Relaxed surfaces of Sb7Cd5In9Ni21 (P-6)

Miller indices refer to the conventional cell with roughly a = 13.7 Å, c = 4.4 Å. A slab's termination, or an adsorbate's site, needn't be the most stable one. Unless it was free, the lattice is the bulk crystal's, which may come from another functional.

A (0001) slab (10 Cd, 18 In, 42 Ni and 14 Sb atoms), relaxed in RPBE with the first 42 atoms held:
84
Lattice="13.8905 0 0 -6.9453 12.0296 0 0 0 21.2042" pbc="T T F"
Cd 10.901 0.56 9.465
In 7.94 1.16 9.465
Cd 1.98 2.309 9.465
In -0.995 2.83 9.465
Cd 6.945 4.01 9.465
In 3.98 4.574 9.465
In -1.963 5.738 9.465
In 8.916 6.296 9.465
In 2.957 7.46 9.465
Cd 0 8.02 9.465
Cd 7.955 9.161 9.465
In 4.991 9.753 9.465
In -0.994 10.861 9.465
In -3.997 11.476 9.465
Sb 0 0 11.739
Ni 6.93 0.006 11.739
Ni 9.41 0.842 11.739
Ni 2.474 0.87 11.739
Sb 4.945 1.745 11.739
Ni 11.9 1.707 11.739
Ni 0.486 2.581 11.739
Ni 7.429 2.571 11.739
Sb 9.907 3.41 11.739
Ni 2.969 3.459 11.739
Ni -1.499 4.284 11.739
Ni 5.457 4.311 11.739
Ni 7.95 5.148 11.739
Sb 0.989 5.16 11.739
Ni 3.485 6.025 11.739
Ni 10.42 5.999 11.739
Ni -0.994 6.869 11.739
Sb 5.984 6.875 11.739
Ni 1.494 7.734 11.739
Ni 8.456 7.729 11.739
Sb -2.97 8.593 11.739
Ni 3.985 8.589 11.739
Ni -0.5 9.456 11.739
Ni 6.462 9.452 11.739
Ni -4.953 10.318 11.739
Sb 1.982 10.305 11.739
Ni -2.486 11.186 11.739
Ni 4.467 11.16 11.739
Sb 0 0 6.809
Sb 4.954 1.727 6.803
Sb 9.918 3.427 6.803
Sb 0.991 5.156 6.805
Sb 5.964 6.876 6.803
Sb -2.976 8.593 6.805
Sb 1.984 10.31 6.805
Ni 6.938 -0.001 7.294
Ni 2.479 0.867 7.256
Ni 9.414 0.851 7.258
Ni 11.901 1.713 7.256
Ni 0.486 2.579 7.255
Ni 7.437 2.572 7.258
Ni 2.976 3.452 7.258
Ni -1.491 4.287 7.294
Ni 5.454 4.303 7.258
Ni 7.945 5.155 7.258
Ni -3.468 6.009 7.294
Ni 3.476 6.022 7.294
Ni -0.99 6.867 7.256
Ni 1.493 7.738 7.256
Ni 8.447 7.727 7.258
Ni 3.978 8.595 7.294
Ni 6.456 9.45 7.256
Ni -0.503 9.453 7.256
Ni -4.955 10.32 7.255
Ni -2.488 11.177 7.294
Ni 4.469 11.161 7.255
Cd 10.906 0.568 14.135
In 7.954 1.171 14.107
Cd 1.984 2.3 14.135
In -0.986 2.829 14.103
Cd 6.945 4.01 14.138
In 3.983 4.556 14.107
In -1.967 5.745 14.096
In 8.899 6.302 14.107
In 2.954 7.454 14.096
Cd 0 8.02 14.142
Cd 7.946 9.161 14.135
In 4.988 9.761 14.103
In -0.987 10.861 14.096
In -4.002 11.469 14.103

A (0001) slab (10 Cd, 18 In, 42 Ni and 14 Sb atoms), relaxed in RPBE with the first 42 atoms held:
84
Lattice="13.8905 0 0 -6.9453 12.0296 0 0 0 21.2042" pbc="T T F"
Sb 0 0 5.559
Sb 4.954 1.727 5.553
Sb 9.918 3.427 5.553
Sb 0.991 5.156 5.555
Sb 5.964 6.876 5.553
Sb -2.976 8.593 5.555
Sb 1.984 10.31 5.555
Ni 6.938 -0.001 6.044
Ni 2.479 0.867 6.006
Ni 9.414 0.851 6.008
Ni 11.901 1.713 6.006
Ni 0.486 2.579 6.005
Ni 7.437 2.572 6.008
Ni 2.976 3.452 6.008
Ni -1.491 4.287 6.044
Ni 5.454 4.303 6.008
Ni 7.945 5.155 6.008
Ni -3.468 6.009 6.044
Ni 3.476 6.022 6.044
Ni -0.99 6.867 6.006
Ni 1.493 7.738 6.006
Ni 8.447 7.727 6.008
Ni 3.978 8.595 6.044
Ni 6.456 9.45 6.006
Ni -0.503 9.453 6.006
Ni -4.955 10.32 6.005
Ni -2.488 11.177 6.044
Ni 4.469 11.161 6.005
Cd 10.901 0.56 8.215
In 7.94 1.16 8.215
Cd 1.98 2.309 8.215
In -0.995 2.83 8.215
Cd 6.945 4.01 8.215
In 3.98 4.574 8.215
In -1.963 5.738 8.215
In 8.916 6.296 8.215
In 2.957 7.46 8.215
Cd 0 8.02 8.215
Cd 7.955 9.161 8.215
In 4.991 9.753 8.215
In -0.994 10.861 8.215
In -3.997 11.476 8.215
Ni 6.946 0.003 10.457
Ni 2.476 0.869 10.485
Ni 9.422 0.859 10.484
Ni 11.9 1.71 10.485
Ni 0.495 2.576 10.488
Ni 7.439 2.58 10.486
Ni 2.978 3.44 10.484
Ni -1.487 4.289 10.453
Ni 5.46 4.297 10.486
Ni 7.936 5.152 10.486
Ni 3.475 6.013 10.457
Ni 10.415 6.014 10.457
Ni -0.989 6.875 10.477
Ni 1.486 7.736 10.477
Ni 8.436 7.731 10.484
Ni 3.974 8.597 10.453
Ni -0.497 9.449 10.477
Ni 6.459 9.451 10.485
Ni -4.962 10.313 10.488
Ni -2.487 11.173 10.453
Ni 4.467 11.17 10.488
Sb 0 0 10.607
Sb 4.959 1.722 10.696
Sb 9.92 3.434 10.696
Sb 0.993 5.155 10.683
Sb 5.956 6.874 10.696
Sb -2.978 8.592 10.683
Sb 1.985 10.312 10.683
Cd 10.913 0.57 12.907
In 7.959 1.171 12.886
Cd 1.982 2.294 12.907
In -0.985 2.833 12.875
Cd 6.945 4.01 12.916
In 3.98 4.552 12.886
In -1.969 5.743 12.861
In 8.897 6.307 12.886
In 2.956 7.453 12.861
Cd 0 8.02 12.907
Cd 7.941 9.166 12.907
In 4.985 9.76 12.875
In -0.987 10.863 12.861
In -4 11.466 12.875

A (0001) slab (10 Cd, 18 In, 42 Ni and 14 Sb atoms), relaxed in RPBE with the first 42 atoms held:
84
Lattice="13.8905 0 0 -6.9453 12.0296 0 0 0 21.2042" pbc="T T F"
Cd 10.906 0.568 5.819
In 7.954 1.171 5.847
Cd 1.984 2.3 5.819
Cd 6.945 4.01 5.816
In 3.983 4.556 5.847
In 8.899 6.302 5.847
Cd 0 8.02 5.812
Cd 7.946 9.161 5.819
In -0.986 2.829 5.852
In -1.967 5.745 5.858
In 2.954 7.454 5.858
In 4.988 9.761 5.852
In -0.987 10.861 5.858
In -4.002 11.469 5.852
Sb 0 0 8.215
Ni 6.93 0.006 8.215
Ni 9.41 0.842 8.215
Ni 2.474 0.87 8.215
Sb 4.945 1.745 8.215
Ni 11.9 1.707 8.215
Ni 0.486 2.581 8.215
Ni 7.429 2.571 8.215
Sb 9.907 3.41 8.215
Ni 2.969 3.459 8.215
Ni -1.499 4.284 8.215
Ni 5.457 4.311 8.215
Ni 7.95 5.148 8.215
Sb 0.989 5.16 8.215
Ni 3.485 6.025 8.215
Ni 10.42 5.999 8.215
Ni -0.994 6.869 8.215
Sb 5.984 6.875 8.215
Ni 1.494 7.734 8.215
Ni 8.456 7.729 8.215
Sb -2.97 8.593 8.215
Ni 3.985 8.589 8.215
Ni -0.5 9.456 8.215
Ni 6.462 9.452 8.215
Ni -4.953 10.318 8.215
Sb 1.982 10.305 8.215
Ni -2.486 11.186 8.215
Ni 4.467 11.16 8.215
Cd 10.902 0.562 10.494
In 7.955 1.174 10.5
Cd 1.981 2.307 10.494
In -0.989 2.819 10.499
Cd 6.945 4.01 10.494
In 3.985 4.553 10.5
In -1.964 5.742 10.488
In 8.896 6.302 10.5
In 2.954 7.458 10.488
Cd 0 8.02 10.492
Cd 7.953 9.161 10.494
In 4.998 9.763 10.499
In -0.99 10.859 10.488
In -4.009 11.477 10.499
Ni 6.939 0 12.656
Ni 2.478 0.867 12.703
Ni 9.417 0.853 12.7
Ni 11.901 1.713 12.703
Ni 0.488 2.579 12.704
Ni 7.438 2.575 12.701
Ni 2.975 3.448 12.7
Ni -1.491 4.288 12.656
Ni 5.456 4.301 12.701
Ni 7.942 5.154 12.701
Ni -3.47 6.01 12.656
Ni 3.476 6.02 12.656
Ni -0.991 6.868 12.695
Ni 1.493 7.737 12.695
Ni 8.443 7.729 12.7
Ni 3.977 8.594 12.656
Ni 6.457 9.45 12.703
Ni -0.502 9.454 12.695
Ni -4.956 10.318 12.704
Ni -2.486 11.177 12.656
Ni 4.468 11.163 12.704
Sb 0 0 13.149
Sb 0.991 5.156 13.144
Sb -2.975 8.593 13.144
Sb 1.984 10.31 13.144
Sb 4.956 1.724 13.151
Sb 9.919 3.43 13.151
Sb 5.96 6.875 13.151

A (0001) slab with H added as an adsorbate (10 Cd, 1 H, 18 In, 42 Ni and 14 Sb atoms), relaxed in RPBE with the first 42 atoms held:
85
Lattice="13.8905 0 0 -6.9453 12.0296 0 0 0 21.2042" pbc="T T F"
Cd 10.906 0.568 5.819
In 7.954 1.171 5.847
Cd 1.984 2.3 5.819
Cd 6.945 4.01 5.816
In 3.983 4.556 5.847
In 8.899 6.302 5.847
Cd 0 8.02 5.812
Cd 7.946 9.161 5.819
In -0.986 2.829 5.852
In -1.967 5.745 5.858
In 2.954 7.454 5.858
In 4.988 9.761 5.852
In -0.987 10.861 5.858
In -4.002 11.469 5.852
Sb 0 0 8.215
Ni 6.93 0.006 8.215
Ni 9.41 0.842 8.215
Ni 2.474 0.87 8.215
Sb 4.945 1.745 8.215
Ni 11.9 1.707 8.215
Ni 0.486 2.581 8.215
Ni 7.429 2.571 8.215
Sb 9.907 3.41 8.215
Ni 2.969 3.459 8.215
Ni -1.499 4.284 8.215
Ni 5.457 4.311 8.215
Ni 7.95 5.148 8.215
Sb 0.989 5.16 8.215
Ni 3.485 6.025 8.215
Ni 10.42 5.999 8.215
Ni -0.994 6.869 8.215
Sb 5.984 6.875 8.215
Ni 1.494 7.734 8.215
Ni 8.456 7.729 8.215
Sb -2.97 8.593 8.215
Ni 3.985 8.589 8.215
Ni -0.5 9.456 8.215
Ni 6.462 9.452 8.215
Ni -4.953 10.318 8.215
Sb 1.982 10.305 8.215
Ni -2.486 11.186 8.215
Ni 4.467 11.16 8.215
Cd 10.911 0.56 10.495
In 7.965 1.177 10.502
Cd 1.984 2.306 10.511
In -0.979 2.819 10.506
Cd 6.944 4.009 10.496
In 3.98 4.543 10.508
In -1.964 5.739 10.489
In 8.893 6.301 10.5
In 2.949 7.452 10.49
Cd -0.004 8.024 10.493
Cd 7.951 9.16 10.495
In 4.993 9.752 10.501
In -0.995 10.863 10.49
In -4.013 11.486 10.508
Ni 9.43 0.855 12.701
Ni 11.914 1.707 12.703
Ni 7.463 2.579 12.703
Ni -1.482 4.284 12.654
Ni 5.448 4.291 12.701
Ni 7.941 5.154 12.704
Ni 3.465 6.008 12.656
Ni 10.42 6.007 12.657
Ni -1.012 6.885 12.7
Ni 8.441 7.726 12.701
Ni 1.486 7.752 12.701
Ni 3.971 8.58 12.658
Ni 6.448 9.424 12.706
Ni -0.51 9.462 12.697
Ni -4.959 10.326 12.702
Ni 4.454 11.146 12.709
Ni -2.491 11.189 12.656
Ni 0.013 12.024 12.657
Ni 2.481 0.851 12.767
Ni 0.475 2.582 12.765
Ni 2.984 3.456 12.763
Sb 5.013 1.715 13.167
Sb 9.934 3.432 13.172
Sb 0.97 5.208 13.156
Sb 5.953 6.856 13.172
Sb -2.988 8.603 13.165
Sb 1.982 10.309 13.171
Sb 6.909 11.983 13.162
H 1.98 2.298 13.466

A (0001) slab with H added as an adsorbate (10 Cd, 1 H, 18 In, 42 Ni and 14 Sb atoms), relaxed in RPBE with the first 42 atoms held:
85
Lattice="13.8905 0 0 -6.9453 12.0296 0 0 0 21.2042" pbc="T T F"
Cd 10.906 0.568 5.819
In 7.954 1.171 5.847
Cd 1.984 2.3 5.819
Cd 6.945 4.01 5.816
In 3.983 4.556 5.847
In 8.899 6.302 5.847
Cd 0 8.02 5.812
Cd 7.946 9.161 5.819
In -0.986 2.829 5.852
In -1.967 5.745 5.858
In 2.954 7.454 5.858
In 4.988 9.761 5.852
In -0.987 10.861 5.858
In -4.002 11.469 5.852
Sb 0 0 8.215
Ni 6.93 0.006 8.215
Ni 9.41 0.842 8.215
Ni 2.474 0.87 8.215
Sb 4.945 1.745 8.215
Ni 11.9 1.707 8.215
Ni 0.486 2.581 8.215
Ni 7.429 2.571 8.215
Sb 9.907 3.41 8.215
Ni 2.969 3.459 8.215
Ni -1.499 4.284 8.215
Ni 5.457 4.311 8.215
Ni 7.95 5.148 8.215
Sb 0.989 5.16 8.215
Ni 3.485 6.025 8.215
Ni 10.42 5.999 8.215
Ni -0.994 6.869 8.215
Sb 5.984 6.875 8.215
Ni 1.494 7.734 8.215
Ni 8.456 7.729 8.215
Sb -2.97 8.593 8.215
Ni 3.985 8.589 8.215
Ni -0.5 9.456 8.215
Ni 6.462 9.452 8.215
Ni -4.953 10.318 8.215
Sb 1.982 10.305 8.215
Ni -2.486 11.186 8.215
Ni 4.467 11.16 8.215
Cd 10.897 0.562 10.494
In 7.947 1.173 10.5
Cd 1.991 2.284 10.506
In -0.984 2.81 10.5
Cd 6.949 4.015 10.494
In 3.983 4.551 10.5
In -1.956 5.735 10.489
In 8.899 6.309 10.5
In 2.953 7.459 10.488
Cd -0.001 8.023 10.493
Cd 7.965 9.177 10.505
In 5 9.761 10.499
In -1.007 10.859 10.5
In -4.005 11.476 10.514
Ni 6.927 0.002 12.659
Ni 9.406 0.851 12.698
Ni 11.885 1.715 12.707
Ni 0.492 2.561 12.704
Ni 7.453 2.587 12.703
Ni 2.981 3.437 12.698
Ni -1.48 4.276 12.656
Ni 5.463 4.326 12.702
Ni 7.947 5.166 12.702
Ni 3.475 6.018 12.656
Ni 10.428 5.989 12.656
Ni -0.972 6.847 12.697
Ni 1.494 7.734 12.697
Ni 8.455 7.737 12.7
Ni 3.977 8.593 12.657
Ni -0.511 9.454 12.7
Ni 6.463 9.458 12.702
Ni -2.483 11.173 12.731
Ni 4.443 11.155 12.706
Ni 2.483 0.868 12.774
Ni -4.957 10.313 12.772
Sb 13.837 0.006 13.161
Sb 4.995 1.771 13.163
Sb 9.921 3.43 13.174
Sb 1.003 5.141 13.163
Sb 5.966 6.891 13.167
Sb -2.952 8.533 13.158
Sb 1.967 10.304 13.165
H -3.962 11.461 13.514

A (0001) slab with S added as an adsorbate (10 Cd, 18 In, 42 Ni, 1 S and 14 Sb atoms), relaxed in RPBE with the first 42 atoms held:
85
Lattice="13.8905 0 0 -6.9453 12.0296 0 0 0 21.2042" pbc="T T F"
Cd 10.906 0.568 5.819
In 7.954 1.171 5.847
Cd 1.984 2.3 5.819
Cd 6.945 4.01 5.816
In 3.983 4.556 5.847
In 8.899 6.302 5.847
Cd 0 8.02 5.812
Cd 7.946 9.161 5.819
In -0.986 2.829 5.852
In -1.967 5.745 5.858
In 2.954 7.454 5.858
In 4.988 9.761 5.852
In -0.987 10.861 5.858
In -4.002 11.469 5.852
Sb 0 0 8.215
Ni 6.93 0.006 8.215
Ni 9.41 0.842 8.215
Ni 2.474 0.87 8.215
Sb 4.945 1.745 8.215
Ni 11.9 1.707 8.215
Ni 0.486 2.581 8.215
Ni 7.429 2.571 8.215
Sb 9.907 3.41 8.215
Ni 2.969 3.459 8.215
Ni -1.499 4.284 8.215
Ni 5.457 4.311 8.215
Ni 7.95 5.148 8.215
Sb 0.989 5.16 8.215
Ni 3.485 6.025 8.215
Ni 10.42 5.999 8.215
Ni -0.994 6.869 8.215
Sb 5.984 6.875 8.215
Ni 1.494 7.734 8.215
Ni 8.456 7.729 8.215
Sb -2.97 8.593 8.215
Ni 3.985 8.589 8.215
Ni -0.5 9.456 8.215
Ni 6.462 9.452 8.215
Ni -4.953 10.318 8.215
Sb 1.982 10.305 8.215
Ni -2.486 11.186 8.215
Ni 4.467 11.16 8.215
Cd 10.892 0.583 10.49
In 7.939 1.19 10.512
Cd 2.005 2.305 10.49
In -0.964 2.817 10.491
In 4.006 4.559 10.512
In -1.956 5.744 10.478
In 8.89 6.281 10.512
In 2.948 7.464 10.478
Cd 0 8.02 10.487
Cd 7.939 9.141 10.49
In 4.988 9.786 10.491
In -0.993 10.851 10.478
In -4.024 11.456 10.491
Cd 6.945 4.01 10.556
Ni -1.42 4.301 12.636
Ni -3.431 6.014 12.641
Ni 3.453 6.051 12.641
Ni 3.931 8.649 12.636
Ni -2.51 11.109 12.636
Ni -0.022 11.994 12.641
Ni 2.434 0.823 12.692
Ni 9.431 0.886 12.707
Ni 11.961 1.697 12.692
Ni 0.517 2.584 12.699
Ni 2.997 3.419 12.707
Ni -0.972 6.868 12.693
Ni 8.408 7.725 12.707
Ni 1.484 7.753 12.693
Ni -0.511 9.438 12.693
Ni 6.441 9.51 12.692
Ni -4.966 10.29 12.699
Ni 4.449 11.185 12.699
Ni 7.365 2.495 12.822
Ni 5.424 4.404 12.822
Ni 8.047 5.13 12.822
Sb 4.868 1.614 13.123
Sb 10.059 3.408 13.123
Sb 5.909 7.007 13.123
Sb 0 0 13.205
Sb 1.025 5.168 13.177
Sb -2.982 8.558 13.177
Sb 1.957 10.333 13.177
S 6.945 4.01 14.355

A (0001) slab with S added as an adsorbate (10 Cd, 18 In, 42 Ni, 1 S and 14 Sb atoms), relaxed in RPBE with the first 42 atoms held:
85
Lattice="13.8905 0 0 -6.9453 12.0296 0 0 0 21.2042" pbc="T T F"
Cd 10.906 0.568 5.819
In 7.954 1.171 5.847
Cd 1.984 2.3 5.819
Cd 6.945 4.01 5.816
In 3.983 4.556 5.847
In 8.899 6.302 5.847
Cd 0 8.02 5.812
Cd 7.946 9.161 5.819
In -0.986 2.829 5.852
In -1.967 5.745 5.858
In 2.954 7.454 5.858
In 4.988 9.761 5.852
In -0.987 10.861 5.858
In -4.002 11.469 5.852
Sb 0 0 8.215
Ni 6.93 0.006 8.215
Ni 9.41 0.842 8.215
Ni 2.474 0.87 8.215
Sb 4.945 1.745 8.215
Ni 11.9 1.707 8.215
Ni 0.486 2.581 8.215
Ni 7.429 2.571 8.215
Sb 9.907 3.41 8.215
Ni 2.969 3.459 8.215
Ni -1.499 4.284 8.215
Ni 5.457 4.311 8.215
Ni 7.95 5.148 8.215
Sb 0.989 5.16 8.215
Ni 3.485 6.025 8.215
Ni 10.42 5.999 8.215
Ni -0.994 6.869 8.215
Sb 5.984 6.875 8.215
Ni 1.494 7.734 8.215
Ni 8.456 7.729 8.215
Sb -2.97 8.593 8.215
Ni 3.985 8.589 8.215
Ni -0.5 9.456 8.215
Ni 6.462 9.452 8.215
Ni -4.953 10.318 8.215
Sb 1.982 10.305 8.215
Ni -2.486 11.186 8.215
Ni 4.467 11.16 8.215
Cd 10.868 0.559 10.514
Cd 1.961 2.311 10.487
In -1.011 2.815 10.496
Cd 6.973 3.98 10.515
In 4.003 4.535 10.497
In -1.949 5.759 10.481
In 8.899 6.307 10.493
In 2.965 7.434 10.481
Cd 0.011 8.04 10.488
Cd 7.954 9.16 10.489
In 5.005 9.757 10.491
In -0.98 10.889 10.506
In -4.013 11.475 10.49
In 7.957 1.173 10.553
Ni -1.445 4.329 12.644
Ni -3.44 6.078 12.642
Ni 4.027 8.536 12.641
Ni -2.526 11.172 12.65
Ni 2.408 0.855 12.69
Ni 11.88 1.738 12.712
Ni 0.463 2.576 12.699
Ni 2.921 3.463 12.69
Ni 5.451 4.268 12.71
Ni 7.966 5.189 12.695
Ni 3.498 5.995 12.652
Ni -0.978 6.895 12.691
Ni 1.51 7.671 12.686
Ni 8.46 7.747 12.698
Ni 6.469 9.43 12.701
Ni -0.459 9.459 12.707
Ni -4.974 10.318 12.701
Ni 4.495 11.129 12.694
Ni 6.837 0.042 12.77
Ni 9.444 0.735 12.827
Ni 7.531 2.645 12.829
Sb 4.822 1.747 13.117
Sb 10.011 3.546 13.144
Sb 2.044 10.174 13.115
Sb 0.991 5.155 13.201
Sb 5.991 6.85 13.177
Sb -2.961 8.628 13.178
Sb 6.913 12.02 13.174
S 7.915 1.113 14.367
